Relaxed structures: Ru3Pt on amorphous Al2O3

The learned potential PET-MAD made the oxide and the electrode by melting and quenching. DFT then relaxed the atoms toward forces of 0.1 eV/Å.

A periodic stack of oxide and electrode (Al58O87Pt22Ru65), relaxed in r2SCAN:
232
Lattice="10.5 0 0 0 10.5 0 0 0 28.355" pbc="T T T"
O 8.925 2.271 0.171
Al 1.66 2.869 0.2
O 0.918 6.53 0.151
O 6.51 6.569 0.318
O 8.979 8.197 0.433
Al 8.403 9.958 0.427
O 3.323 2.186 0.477
O 9.146 5.675 0.487
Al 4.776 1.111 0.599
O 0.323 3.81 0.973
Al 5.216 5.606 1.036
O 0.949 1.164 1.107
Al 7.593 7.523 1.283
O 2.507 9.041 1.261
O 3.588 6.164 1.373
O 6.959 9.121 1.465
Al 0.09 5.469 1.572
Al 9.135 2.088 1.921
O 8.577 0.394 1.967
O 5.699 1.03 2.123
O 7.819 3.165 2.52
O 5.868 4.854 2.456
Al 0.945 0.848 2.814
O 1.216 6.104 2.805
Al 6.899 10.279 2.775
O 7.507 6.78 2.871
Al 2.247 9.218 2.898
Al 7.759 4.927 3.046
Al 2.919 6.313 2.98
Al 6.403 2.281 3.182
O 9.526 5.225 3.186
O 10.378 2.151 3.306
O 0.489 9.65 3.315
O 2.594 0.413 3.433
O 2.922 7.888 3.813
O 3.44 4.991 4.01
O 6.075 9.149 4.04
O 7.227 1.002 4.122
Al 5.268 4.766 4.144
O 5.176 2.972 4.22
Al 0.213 5.949 4.286
Al 6.767 7.499 4.302
O 7.15 4.613 4.702
O 5.402 6.457 4.813
Al 0.174 2.834 4.966
Al 0.125 9.227 5.017
Al 2.58 0.631 5.231
O 0.883 4.535 5.193
O 0.547 7.474 5.157
O 1.541 1.944 5.469
O 7.919 7.638 5.549
Al 2.662 4.686 5.621
Al 2.477 7.97 5.589
Al 5.365 9.805 5.585
O 4.311 0.765 5.655
O 9.081 2.582 5.708
O 1.763 9.611 5.729
Al 7.927 1.051 5.75
O 9.275 10.073 5.785
Al 4.958 2.433 5.924
Al 7.787 3.784 6.117
O 4.233 8.548 6.124
O 2.956 6.362 6.266
O 6.68 2.397 6.37
O 3.87 3.713 6.416
Al 4.698 6.859 6.395
O 6.845 10.179 6.499
Al 8.138 8.934 6.659
O 8.22 4.921 7.378
O 5.862 6.565 7.611
Al 7.561 6.41 8.157
O 8.312 8.039 8.152
Pt 3.952 0.709 8.788
Ru 8.89 1.32 8.856
Pt 3.336 3.419 9.006
Ru 8.632 3.674 9.068
Ru 6.599 0.732 9.216
Pt 6.023 3.296 9.262
Ru 0.562 0.112 9.609
Ru 5.106 6.993 9.568
Ru 8.583 9.43 9.8
Ru 5.198 9.293 9.928
Ru 2.609 9.178 9.979
Ru 0.229 2.695 10.07
Pt 2.491 6.503 10.103
Pt 10.436 5.369 10.24
Pt 7.148 5.426 10.434
Pt 0.292 7.996 10.5
Ru 2.451 1.589 10.649
Ru 5.107 1.709 11.048
Pt 4.515 4.86 11.069
Ru 2.07 4.07 11.207
Ru 9.364 0.951 11.337
Ru 6.846 7.957 11.417
Ru 6.99 0.05 11.567
Ru 8.923 3.565 11.618
Ru 4.308 7.55 11.847
Ru 1.183 10.115 11.983
Ru 3.72 10.196 11.973
Ru 8.878 6.389 12.113
Pt 9.128 9.014 12.355
Ru 6.244 3.417 12.521
Ru 0.833 2.303 12.586
Ru 3.392 2.515 12.845
Ru 0.15 4.785 13.031
Pt 2.476 6.018 13.035
Ru 6.147 5.988 12.965
Ru 8.059 1.928 13.479
Ru 5.477 8.989 13.546
Ru 5.508 1.131 13.583
Ru 2.696 8.641 13.647
Pt 0.172 7.475 13.831
Pt 10.197 0.37 14.142
Ru 2.357 0.591 14.135
Ru 4.434 4.493 14.059
Pt 8.185 4.675 14.062
Ru 7.803 7.559 14.071
Ru 7.564 10.098 14.286
Ru 1.977 3.937 14.695
Ru 4.366 6.988 14.687
Ru 10.125 3.003 14.934
Ru 6.396 2.982 15.084
Ru 3.946 2.28 15.343
Ru 10.29 5.451 15.54
Ru 1.991 6.639 15.681
Pt 1.194 9.215 15.676
Ru 3.91 9.581 15.728
Pt 6.122 5.484 15.898
Ru 9.006 9.057 15.983
Ru 8.611 1.207 16.099
Ru 6.316 8.466 16.067
Pt 5.998 0.657 16.309
Ru 1.038 1.382 16.266
Ru 3.543 4.73 16.53
Ru 8.28 3.744 16.62
Pt 8.328 6.701 16.662
Ru 1.014 3.854 17.076
Ru 3.985 7.354 17.168
Ru 3.508 1.091 17.403
Ru 0.319 7.656 17.493
Ru 5.704 3.391 17.597
Ru 10.39 10.13 17.832
Ru 2.454 9.398 17.935
Ru 7.71 9.786 17.971
Ru 4.955 9.492 18.145
Ru 7.437 1.815 18.337
Ru 9.891 2.235 18.305
Pt 9.84 5.414 18.442
Ru 2.046 5.902 18.358
Ru 6.597 7.622 18.536
Ru 3.182 3.366 18.62
Ru 7.244 5.118 18.551
Pt 4.699 5.58 18.886
Pt 1.619 1.274 19.088
Ru 9.038 7.93 19.085
Pt 4.97 1.569 19.383
Ru 0.97 3.833 19.629
Ru 8.608 3.553 19.866
Pt 8.986 0.389 19.961
O 1.856 6.039 20.519
Al 6.475 5.572 20.875
O 9.637 7.618 20.998
O 5.933 1.839 21.23
Al 3.443 5.653 21.401
O 6.766 7.315 21.443
Al 0.561 6.708 21.577
O 5.015 4.749 21.65
O 7.446 4.319 21.825
O 7.937 9.856 21.832
Al 6.647 0.486 22.128
Al 8.318 8.145 22.056
Al 9.178 4.043 22.234
O 3.889 7.223 22.257
Al 5.866 3.257 22.372
O 10.429 5.261 22.499
Al 5.424 8.016 22.464
O 5.276 9.821 22.655
O 2.576 5.179 22.916
O 1.156 7.641 22.945
O 7.009 1.655 23.421
O 4.382 2.015 23.466
Al 2.705 6.887 23.742
O 8.816 7.616 23.68
O 9.332 3.296 23.767
Al 1.11 4.801 23.818
Al 4.329 0.198 23.891
O 6.189 7.319 23.881
O 5.906 3.961 24.053
O 2.644 0.574 24.466
Al 8.312 2.129 24.502
O 1.458 3.195 24.526
Al 5.737 5.652 24.462
Al 10.445 7.493 24.512
Al 2.988 2.353 24.592
O 3.201 8.51 24.751
Al 5.645 2.308 24.944
O 4.101 6.131 24.933
O 1.207 6.217 24.893
O 0.306 9.223 25.032
Al 7.591 7.665 25.164
O 5.342 0.453 25.303
O 9.653 1.244 25.278
Al 1.971 9.676 25.286
O 7.813 9.461 25.506
Al 0.203 2.675 25.731
O 6.958 5.975 25.733
O 7.196 2.348 25.834
Al 9.421 10.058 25.836
O 4.101 2.852 25.862
Al 4.289 7.587 25.874
O 9.371 7.29 26.118
O 5.8 8.283 26.307
O 10.033 4.037 26.49
Al 6.202 9.979 26.538
O 1.175 1.947 27.045
O 2.054 9.869 27.049
Al 6.672 5.4 27.321
O 3.359 7.455 27.376
Al 7.319 2.223 27.615
Al 4.135 3.341 27.576
O 9.83 10.193 27.565
O 7.264 0.341 27.698
O 7.558 4.04 27.761
O 2.551 4.313 27.832
O 5.006 4.902 27.775
Al 9.844 7.01 27.782
Al 0.873 0.41 27.88
O 5.609 2.344 28.045
Al 9.313 3.991 28.045
O 4.672 10.127 28.003
Al 3.269 9.097 28.11
Al 2.569 6.047 28.157

A periodic stack of oxide and electrode (Al58O87Pt22Ru65), relaxed in r2SCAN:
232
Lattice="10.5 0 0 0 10.5 0 0 0 27.5829" pbc="T T T"
O 9.774 0.761 0.101
O 7.011 2.41 0.315
O 6.677 7.477 0.373
O 2.245 1.538 0.518
O 2.088 9.661 0.52
Al 2.023 7.794 0.637
Al 8.116 1.101 0.885
O 3.923 7.818 0.851
Al 0.258 9.861 0.905
O 4.948 3.595 1.102
Al 6.745 4.179 1.117
O 0.057 3.032 1.268
Al 1.19 4.506 1.334
O 2.066 6.185 1.441
O 0.413 8.168 1.587
O 10.143 5.3 1.938
Al 2.458 0.487 1.984
Al 6.983 7.241 2.111
O 6.378 5.617 2.264
Al 9.444 3.735 2.429
O 0.73 0.309 2.483
O 8.48 0.698 2.507
O 7.712 3.664 2.498
Al 4.249 8.213 2.522
Al 3.951 3.404 2.553
Al 10.228 6.92 2.603
O 2.372 4.175 2.755
O 3.646 1.667 2.908
O 5.962 8.515 2.862
O 8.531 7.37 2.974
Al 2.413 5.913 3.13
O 3.237 9.529 3.135
Al 9.887 0.983 3.483
O 3.838 6.809 3.585
O 9.858 2.764 3.843
Al 6.765 4.642 3.874
O 0.971 6.58 3.858
O 4.821 4.086 3.975
Al 4.326 1.186 4.453
O 8.726 5.224 4.522
Al 6.197 9.282 4.495
O 5.961 0.509 4.566
O 6.481 6.274 4.823
Al 8.213 6.934 4.792
Al 3.051 9.204 4.994
O 9.839 0.274 5.115
O 7.247 3.297 5.098
Al 4.813 6.753 5.138
Al 9.01 3.621 5.172
O 7.632 8.709 5.229
O 4.743 8.546 5.258
O 3.07 0.408 5.399
Al 0.845 6.931 5.616
O 9.709 7.596 5.602
Al 4.046 3.902 5.704
Al 6.571 1.826 5.774
O 4.828 2.303 5.768
O 1.962 8.221 5.809
Al 9.202 9.278 5.86
O 2.491 3.157 6.199
O 4.053 5.59 6.192
O 9.988 3.02 6.473
O 1.029 5.472 6.455
O 7.899 1.212 6.712
Al 2.751 1.448 6.838
Al 9.809 1.176 6.878
Al 0.992 3.869 7.057
O 1.095 1.234 7.348
O 9.612 9.881 7.435
Ru 3.607 5.782 8.33
Pt 4.403 0.638 8.502
Ru 6.994 1.496 8.557
Pt 4.757 3.22 8.779
Ru 1.829 7.559 9.032
Ru 5.846 5.677 9.09
Ru 7.408 7.562 9.111
Pt 4.515 8.246 9.105
Ru 1.537 1.836 9.316
Pt 10.114 4.388 9.326
Ru 9.895 7.01 9.269
Ru 7.304 3.724 9.426
Ru 9.544 9.655 9.391
Pt 9.451 1.884 9.479
Ru 6.619 9.82 9.704
Ru 2.316 4.374 9.816
Ru 2.23 9.855 9.806
Ru 8.418 5.648 10.941
Ru 4.427 10.33 10.887
Ru 5.9 2.054 10.996
Ru 3.356 2.333 11.131
Ru 4.76 4.546 11.136
Ru 3.086 6.852 11.116
Ru 0.466 8.397 11.103
Ru 0.404 0.517 11.2
Pt 5.897 7.016 11.268
Ru 8.483 8.209 11.33
Pt 8.32 0.424 11.361
Ru 0.527 5.847 11.388
Ru 0.524 3.144 11.581
Pt 8.277 3.087 11.733
Ru 2.431 9.368 12.287
Ru 6.415 9.389 12.313
Ru 2.556 4.608 12.354
Ru 6.782 4.893 12.797
Ru 4.428 0.718 13.136
Ru 1.869 1.51 13.073
Ru 4.372 8.383 13.191
Ru 6.87 1.304 13.332
Ru 9.31 5.009 13.309
Ru 9.783 1.721 13.438
Pt 4.847 3.256 13.407
Ru 1.976 6.902 13.42
Ru 10.049 7.474 13.392
Ru 4.629 5.975 13.451
Pt 7.386 7.226 13.649
Ru 8.522 9.693 13.82
Ru 0.501 9.994 13.78
Ru 0.867 3.67 14.123
Ru 7.726 3.341 14.636
Pt 6.026 9.916 14.931
Pt 2.96 10.207 15.042
Ru 3.112 2.434 15.219
Pt 2.969 5.058 15.265
Ru 0.836 1.447 15.438
Ru 0.22 5.756 15.385
Ru 5.674 4.724 15.468
Ru 0.974 8.19 15.506
Ru 8.245 1.071 15.558
Pt 3.554 7.612 15.62
Ru 5.655 1.995 15.67
Ru 8.913 7.97 15.72
Ru 8.133 5.521 15.799
Pt 6.184 7.391 16.016
Ru 9.711 3.241 16.26
Ru 10.072 10.073 16.618
Ru 7.335 3.342 17.159
Ru 1.612 3.807 17.192
Ru 4.837 9.6 17.229
Ru 3.563 1.148 17.321
Ru 4.205 3.593 17.285
Ru 7.587 9.641 17.287
Ru 1.895 6.29 17.404
Pt 2.176 9.408 17.546
Ru 9.8 5.444 17.72
Ru 10.396 7.934 17.871
Ru 8.791 1.404 17.994
Pt 6.076 5.388 18.047
Pt 6.148 1.161 18.102
Pt 0.967 1.358 18.094
Ru 7.902 7.32 18.094
Pt 4.258 7.314 18.27
Ru 10.07 3.415 18.906
Ru 3.467 4.965 18.985
Ru 6.099 8.835 19.146
Pt 1.872 7.639 19.566
Al 2.761 0.732 19.906
Pt 9.75 6.595 19.993
O 4.278 1.485 20.664
O 7.507 8.454 20.687
O 2.076 9.776 20.677
O 7.37 0.783 20.8
O 4.367 4.28 20.904
O 1.934 1.986 21.012
O 9.824 3.308 20.985
O 5.087 9.521 20.977
O 9.797 0.558 21.101
Al 8.693 1.947 21.184
Al 8.445 9.804 21.246
Al 5.663 0.648 21.314
Al 7.455 6.804 21.406
Al 3.474 2.846 21.481
Al 0.632 10.015 21.561
O 5.548 6.888 21.657
O 9.983 8.65 21.743
Al 0.846 3.076 21.832
O 7.146 4.954 21.974
Al 5.37 5.186 21.989
O 2.078 4.269 22.162
Al 4.66 8.339 22.163
O 8.229 2.354 22.885
O 5.911 1.169 22.972
O 8.149 9.849 23.047
O 7.949 7.227 23.134
Al 8.071 4.106 23.238
O 3.162 8.448 23.198
O 3.804 2.716 23.271
Al 9.257 8.407 23.342
O 0.946 10.3 23.324
O 0.537 2.534 23.525
Al 3.096 4.306 23.578
O 4.668 5.153 23.673
O 5.507 8.787 23.68
Al 7.587 0.881 23.85
O 9.514 4.747 24.02
Al 1.672 8.854 24.044
O 0.175 7.93 24.339
Al 6.837 7.915 24.348
Al 0.319 1.04 24.445
Al 4.943 1.782 24.378
Al 0.387 3.9 24.645
Al 4.088 9.285 24.716
O 7.197 4.213 24.786
O 1.972 4.73 24.858
O 3.881 0.534 25.012
O 9.171 0.617 24.953
O 6.481 0.919 25.284
Al 5.55 4.895 25.287
O 6.334 6.609 25.475
O 8.04 8.515 25.517
O 2.462 9.202 25.555
O 4.958 3.172 25.743
O 1.293 1.289 25.874
Al 8.647 4.506 25.898
O 10.044 3.379 26.131
Al 0.025 7.468 26.056
O 5.102 8.865 26.184
O 9.294 6.237 26.263
O 4.235 5.809 26.448
Al 8.87 10.033 26.355
Al 2.5 5.368 26.47
Al 2.728 0.379 26.624
Al 5.934 10.381 26.611
Al 7.679 6.82 26.667
O 1.58 6.903 26.667
O 10.167 8.958 26.91
Al 5.03 7.334 27.092
Al 0.709 2.307 27.34
O 7.449 4.987 27.253
O 4.659 0.778 27.449
Al 5.271 2.428 27.359
O 1.833 4.05 27.365
O 7.461 10.248 27.479

A periodic stack of oxide and electrode (Al58O87Pt22Ru65), relaxed in r2SCAN:
232
Lattice="10.5 0 0 0 10.5 0 0 0 28.302" pbc="T T T"
O 8.568 8.392 0.025
O 6.333 0.046 0.236
O 0.821 0.739 0.274
O 5.954 7.438 0.371
O 8.47 1.915 0.455
Al 6.681 5.876 0.551
Al 6.886 8.88 0.627
Al 9.655 7.165 0.724
Al 9.997 1.465 1.163
Al 3.617 6.06 1.191
Al 2.306 1.394 1.266
O 5.167 5.022 1.256
Al 2.147 8.753 1.449
O 8.203 6.347 1.555
Al 7.297 0.909 1.683
O 0.651 7.694 1.677
O 3.245 2.798 1.885
O 6.151 2.182 2.058
Al 4.949 3.389 2.171
O 2.339 5.27 2.246
O 3.422 7.665 2.164
O 7.156 9.575 2.26
O 2.411 10.351 2.257
O 0.75 2.118 2.363
O 9.053 0.821 2.534
Al 1.226 6.463 2.95
Al 8.428 6.089 3.247
Al 2.533 3.645 3.324
O 10.168 5.741 3.286
Al 10.228 1.357 3.706
O 4.311 4.123 3.7
O 8.043 4.494 3.907
Al 7.119 9.102 3.944
Al 2.404 0.267 4.003
Al 3.778 7.874 3.981
O 8.204 7.577 4.189
O 2.802 1.959 4.328
O 1.83 7.445 4.281
O 5.634 8.139 4.257
Al 10.035 4.448 4.522
O 0.693 0.123 4.588
O 1.39 4.413 4.6
O 3.485 9.544 4.656
O 9.887 2.665 4.79
O 7.472 0.039 4.876
O 4.054 6.539 5.188
Al 4.561 4.848 5.26
O 5.577 2.345 5.5
Al 7.575 4.362 5.627
Al 3.883 2.201 5.752
O 6.15 5.379 5.845
Al 5.638 7.236 5.843
O 9.086 5.475 5.88
Al 8.707 7.256 5.904
Al 6.833 1.24 5.994
Al 1.338 7.501 6.001
O 10.153 8.234 6.095
O 3.45 3.881 6.272
Al 0.339 9.917 6.252
Al 1.79 4.517 6.393
O 7.958 2.796 6.475
Al 3.568 9.616 6.477
Al 9.725 2.395 6.588
O 3.425 0.825 6.701
O 7.196 7.779 6.659
O 1.885 9.063 6.654
O 0.462 3.558 6.995
O 1.652 6.144 6.989
O 4.801 8.447 7.009
O 10.098 0.757 7.066
O 6.368 0.164 7.311
Al 6.397 8.963 7.834
Pt 3.035 0.815 8.844
Pt 0.911 3.809 9.128
Ru 7.827 4.217 9.062
Ru 10.36 1.431 9.25
Pt 5.626 0.75 9.345
Pt 3.822 3.382 9.446
Ru 9.572 5.786 9.536
Ru 3.227 8.581 9.488
Ru 1.559 6.488 9.596
Pt 7.887 9.761 9.706
Pt 7.985 1.871 9.88
Ru 7.527 7.154 9.895
Pt 1.042 9.902 9.933
Ru 5.827 4.687 10.261
Ru 9.899 8.109 10.556
Ru 5.496 8.698 10.621
Ru 1.885 2.02 10.747
Ru 4.007 6.576 10.893
Ru 2.289 4.539 11.174
Ru 3.673 10.484 11.27
Ru 5.202 2.195 11.373
Ru 10.041 2.872 11.372
Pt 8.261 4.715 11.53
Ru 9.52 0.349 11.641
Ru 1.974 8.119 11.607
Pt 0.282 6.003 11.9
Ru 7.844 8.658 12.006
Ru 6.232 6.57 12.057
Pt 7.622 2.078 12.544
Ru 4.643 4.483 12.505
Ru 5.924 10.444 12.648
Pt 1.445 0.221 12.787
Ru 3.089 2.384 12.829
Ru 4.375 8.294 12.889
Ru 10.196 8.708 13.1
Ru 2.769 6.104 13.177
Pt 8.627 6.564 13.421
Ru 1.117 3.971 13.453
Ru 10.004 1.901 13.724
Ru 6.921 4.432 13.768
Ru 5.398 2.377 13.99
Ru 8.357 10.328 14.001
Ru 3.809 0.188 14.085
Ru 6.695 8.235 14.255
Pt 2.137 8.49 14.269
Ru 5.052 6.101 14.496
Ru 0.524 6.352 14.605
Ru 9.36 4.313 14.712
Ru 3.445 4.005 14.793
Ru 1.89 1.855 14.982
Ru 7.801 2.24 15.22
Ru 0.216 10.287 15.216
Pt 6.106 0.105 15.397
Ru 9.137 8.173 15.438
Ru 4.535 8.424 15.618
Pt 7.416 6.039 15.743
Ru 2.851 6.377 15.838
Ru 5.85 3.86 16.143
Ru 1.21 4.249 16.051
Ru 4.218 1.851 16.204
Ru 10.195 2.087 16.278
Pt 2.636 10.173 16.445
Ru 0.973 8.018 16.65
Ru 8.563 10.475 16.603
Ru 9.833 5.995 16.815
Ru 6.843 8.425 16.919
Ru 8.416 3.848 17.136
Ru 5.163 6.297 17.209
Ru 3.434 4.256 17.343
Ru 6.613 1.66 17.537
Ru 4.918 10.174 17.847
Ru 0.511 10.466 17.834
Ru 3.258 7.873 17.908
Ru 1.579 5.876 18.048
Pt 9.313 8.352 18.13
Ru 7.62 6.31 18.315
Pt 0.872 3.134 18.398
Pt 3.031 1.752 18.58
Pt 9.116 1.545 18.657
Ru 5.12 3.207 18.743
Ru 7.314 10.033 18.792
Ru 5.662 7.922 19.101
Ru 2.577 9.825 19.134
Pt 9.795 5.169 19.245
Pt 7.6 3.534 19.436
Ru 3.668 6.025 19.432
Ru 5.933 5.396 19.842
Al 8.703 9.582 20.904
O 10.393 8.752 21.039
O 7.218 0.199 21.225
O 2.474 9.546 21.18
Al 8.406 1.764 21.253
O 3.12 6.35 21.418
O 9.601 0.477 21.627
O 4.767 1.212 21.589
O 5.191 8.576 21.581
O 1.417 1.551 21.712
O 7.079 3.008 21.719
O 6.721 5.624 21.709
Al 0.765 10.228 21.732
O 9.611 5.724 21.797
Al 3.389 8.11 21.756
O 3.65 3.429 21.935
Al 3.116 1.662 22.005
Al 5.386 2.858 22.038
Al 6.54 7.367 22.006
Al 9.782 7.444 21.991
O 8.117 8.165 21.955
Al 5.713 10.284 22.029
O 9.39 3.107 22.057
Al 8.204 4.542 22.055
Al 2.866 4.941 22.497
Al 0.487 2.798 22.593
O 1.198 4.449 22.878
O 0.231 7.241 23.518
O 3.161 7.901 23.505
O 0.965 9.852 23.465
Al 10.295 5.487 23.634
O 3.113 1.159 23.736
O 5.495 2.774 23.818
O 8.385 5.136 23.825
O 6.126 7.246 23.766
O 5.559 10.336 23.787
O 3.816 5.263 23.981
O 0.499 2.202 24.246
Al 4.442 6.905 24.431
Al 1.522 8.296 24.351
Al 1.605 0.624 24.549
Al 4.671 1.34 24.614
Al 7.233 6.152 24.754
Al 4.867 4.065 24.889
O 0.11 4.999 25.377
Al 5.674 9.414 25.358
O 5.868 5.341 25.466
O 2.154 9.558 25.598
O 3.924 2.82 25.68
O 1.87 7.04 25.725
Al 0.327 3.142 25.774
O 4.519 8.045 25.821
O 8.447 6.751 25.934
O 7.237 9.171 25.941
O 4.898 0.345 26.088
O 1.444 1.373 26.24
Al 8.696 8.522 26.513
O 10.203 9.359 26.463
O 9.25 3.357 26.58
Al 9.166 5.244 26.68
Al 2.963 8.04 26.738
Al 2.743 2.449 26.864
O 1.661 3.856 26.927
Al 1.445 5.701 26.856
Al 1.121 10.174 27.063
O 6.213 2.524 27.201
Al 5.291 1.132 27.62
Al 7.787 3.041 27.578
O 7.693 4.843 27.803
O 10.368 6.046 27.802
O 2.885 6.402 27.895
O 2.287 9.072 28.044
O 3.503 1.458 28.119

A periodic stack of oxide and electrode (Al58O87Pt22Ru65), relaxed in r2SCAN:
232
Lattice="10.5 0 0 0 10.5 0 0 0 27.6372" pbc="T T T"
O 8.815 5.727 0.033
O 8.06 0.43 0.159
Al 4.786 5.136 0.342
O 5.171 3.344 0.575
O 5.817 6.491 0.616
Al 7.58 6.973 0.553
O 3.063 5.303 0.794
O 3.725 8.46 0.939
O 4.466 0.663 0.993
Al 2.091 7.487 1.075
Al 2.833 10.098 1.145
Al 0.651 2.078 1.247
O 0.572 6.304 1.219
Al 6.779 3.21 1.442
O 6.96 8.526 1.437
O 1.511 3.49 1.713
O 1.403 9.05 1.732
O 2.027 1.079 1.842
Al 5.262 8.031 1.808
Al 8.391 0.68 1.869
O 6.847 1.561 2.239
O 9.729 1.836 2.257
O 8.296 6.676 2.265
Al 2.039 5.081 2.388
O 9.14 9.753 2.441
Al 5.284 0.75 2.567
O 6.696 4.466 2.582
Al 9.991 6.248 2.651
O 2.561 6.775 2.694
Al 8.152 8.404 2.826
Al 2.629 2.466 2.964
O 5.234 9.555 2.999
O 5.167 6.979 3.314
O 3.252 4.128 3.354
Al 0.642 9.05 3.381
O 4.187 1.689 3.575
O 0.526 5.196 3.62
Al 6.462 5.739 3.747
O 9.923 7.71 3.717
Al 10.263 1.472 3.922
O 1.333 2.256 4.18
Al 3.383 7.323 4.188
O 2.101 8.628 4.374
O 7.423 8.422 4.473
O 0.232 10.363 4.455
O 8.673 1.22 4.665
Al 5.787 9.181 4.676
Al 3.839 4.526 4.975
O 7.854 5.84 5.006
O 5.509 5.024 5.117
O 5.924 0.375 5.232
Al 1.002 5.362 5.349
O 2.752 5.913 5.263
Al 8.902 7.355 5.289
Al 4.551 1.636 5.392
O 4.315 8.49 5.416
Al 7.33 1.541 5.789
Al 2.787 9.424 5.794
Al 9.584 0.048 5.913
O 3.045 0.669 5.929
Al 1.82 2.175 5.92
O 3.432 3.071 5.88
O 5.992 2.691 5.963
Al 6.947 4.414 6.093
O 10.463 6.559 6.107
O 0.832 3.85 6.278
O 9.502 8.797 6.272
O 8.331 3.245 6.414
O 0.203 1.429 6.47
O 8.124 0.475 6.96
Al 9.964 2.992 7.058
Al 0.264 7.94 7.226
O 1.758 8.922 7.159
Pt 4.754 3.22 8.315
Pt 7.148 5.563 8.348
Pt 6.901 8.339 8.841
Ru 8.055 0.183 8.895
Ru 7.361 2.927 8.98
Ru 2.195 10.081 8.968
Pt 2.065 2.827 9.126
Pt 9.258 7.155 9.073
Pt 9.918 2.277 9.421
Ru 4.589 9.354 9.368
Pt 1.046 5.538 9.469
Ru 10.21 9.991 9.537
Ru 9.011 4.677 9.849
Ru 3.543 4.879 9.916
Ru 3.1 7.335 9.86
Ru 3.937 1.208 10.088
Pt 5.621 6.343 10.244
Ru 0.872 8.088 10.465
Ru 6.486 0.871 10.605
Ru 5.536 3.293 10.734
Ru 1.365 1.045 10.951
Ru 8.583 8.764 11.109
Ru 6.071 8.764 11.236
Ru 8.018 2.878 11.421
Ru 2.911 9.607 11.352
Ru 9.086 0.705 11.49
Ru 0.256 3.734 11.482
Ru 10.111 6.378 11.645
Ru 2.914 3.097 11.825
Ru 2.1 5.62 11.909
Pt 7.569 5.702 12.031
Ru 4.109 7.431 12.222
Ru 4.646 5.05 12.363
Ru 4.962 1.548 12.572
Pt 0.309 9.592 12.598
Ru 7.274 10.057 13.012
Pt 0.208 1.698 13.344
Ru 6.459 3.519 13.306
Ru 4.74 9.664 13.262
Ru 2.692 0.84 13.364
Ru 8.883 7.831 13.37
Ru 9.161 3.928 13.517
Ru 6.362 7.566 13.62
Pt 1.325 4.031 13.927
Pt 2.306 8.564 13.887
Ru 8.182 1.66 14.133
Ru 3.894 3.284 14.118
Ru 2.992 6.028 14.233
Ru 0.361 6.428 14.191
Ru 7.972 5.848 14.621
Ru 9.295 9.905 14.897
Pt 5.455 5.322 14.987
Pt 5.75 1.768 15.178
Ru 4.474 7.916 15.291
Ru 6.553 9.664 15.482
Ru 1.08 10.312 15.488
Ru 2.108 2.143 15.673
Ru 7.65 3.61 15.716
Pt 3.822 10.468 15.669
Ru 9.976 2.404 15.78
Ru 9.253 7.517 15.919
Ru 9.996 4.979 16.158
Ru 1.931 7.4 16.198
Ru 2.105 4.832 16.376
Ru 6.692 7.251 16.515
Ru 8.045 1.002 16.712
Ru 4.294 3.508 16.702
Ru 4.152 6.237 17.165
Ru 8.266 9.187 17.448
Ru 5.637 0.632 17.552
Ru 2.425 9.895 17.715
Ru 6.291 4.61 17.824
Ru 4.782 8.723 17.755
Pt 0.056 0.808 17.877
Pt 0.222 8.653 17.89
Ru 2.765 1.878 18.031
Ru 8.383 3.277 18.035
Pt 0.575 3.405 18.068
Ru 0.644 6.029 18.134
Pt 8.402 6.174 18.111
Ru 2.63 7.559 18.668
Pt 2.936 4.571 18.836
Ru 5.106 2.764 18.895
Ru 5.858 6.807 18.979
Ru 6.811 9.316 19.132
Ru 7.266 1.603 19.198
Pt 4.287 0.154 19.582
O 9.712 6.237 19.886
Al 9.811 8.021 20.122
O 10.413 0.634 20.545
O 8.311 8.624 20.867
O 0.847 8.338 21.087
Al 1.142 10.11 21.14
O 2.814 0.21 21.165
O 7.786 1.995 21.176
Al 9.532 5.089 21.231
Al 9.509 1.791 21.436
O 5.123 3.049 21.434
O 7.739 4.669 21.366
Al 3.771 1.755 21.462
O 10.251 3.417 21.483
O 0.958 5.692 21.675
O 6.089 7.266 21.738
O 2.724 3.166 21.95
Al 6.804 3.274 22.017
Al 1.262 4.049 22.194
Al 1.895 7.144 22.163
O 3.349 8.309 22.332
Al 7.257 8.598 22.289
O 3.471 5.833 22.371
Al 4.186 4.225 22.468
Al 7.315 6.01 22.596
O 9.147 6.03 22.711
Al 4.61 7.125 22.769
O 6.869 10.1 22.949
O 1.31 10.26 22.93
Al 3.1 9.962 23
O 4.112 0.957 23.118
O 9.403 1.132 23.142
O 5.976 4.899 23.083
O 6.665 2.287 23.625
Al 7.721 0.854 23.722
O 7.465 7.528 23.742
O 0.778 4.44 23.85
Al 10.428 6.058 23.904
O 1.15 7.379 23.885
Al 0.283 0.541 24.07
Al 4.999 1.988 24.242
O 4.293 3.593 24.169
O 5.009 6.874 24.502
O 3.142 9.312 24.73
O 1.038 1.938 24.883
Al 5.208 5.072 24.873
Al 0.312 3.54 25.259
Al 6.607 7.427 25.311
Al 1.561 8.488 25.313
O 8.064 0.545 25.439
O 9.69 5.861 25.456
O 0.585 10.008 25.475
O 9.111 3.219 25.563
O 6.8 5.452 25.68
O 4.834 1.217 25.85
O 5.792 9.185 25.989
Al 4.216 9.966 25.976
Al 8.294 4.679 26.33
O 4.151 4.882 26.32
Al 1.46 1.007 26.379
O 0.965 4.526 26.61
O 7.805 7.988 26.616
Al 7.423 9.75 26.615
Al 8.685 1.809 26.723
O 1.385 7.459 26.791
O 2.699 2.475 26.989
O 2.716 10.363 26.985
Al 2.605 4.253 27.057
Al 0.06 6.111 27.063
O 0.027 1.614 27.306
Al 4.331 1.954 27.433
O 7.809 3.169 27.608
